Relaxed crystal structures

Cs2CuO2 (Ibam), relaxed in r2SCAN:
{"group": "Ibam", "cell": {"a": 7.934, "b": 9.862, "c": 5.924}, "sites": [["Cs", "8j", 0.1571, 0.3396, 0], ["Cu", "4c", 0, 0, 0], ["O", "8g", 0, 0.1323, 0.25]]}
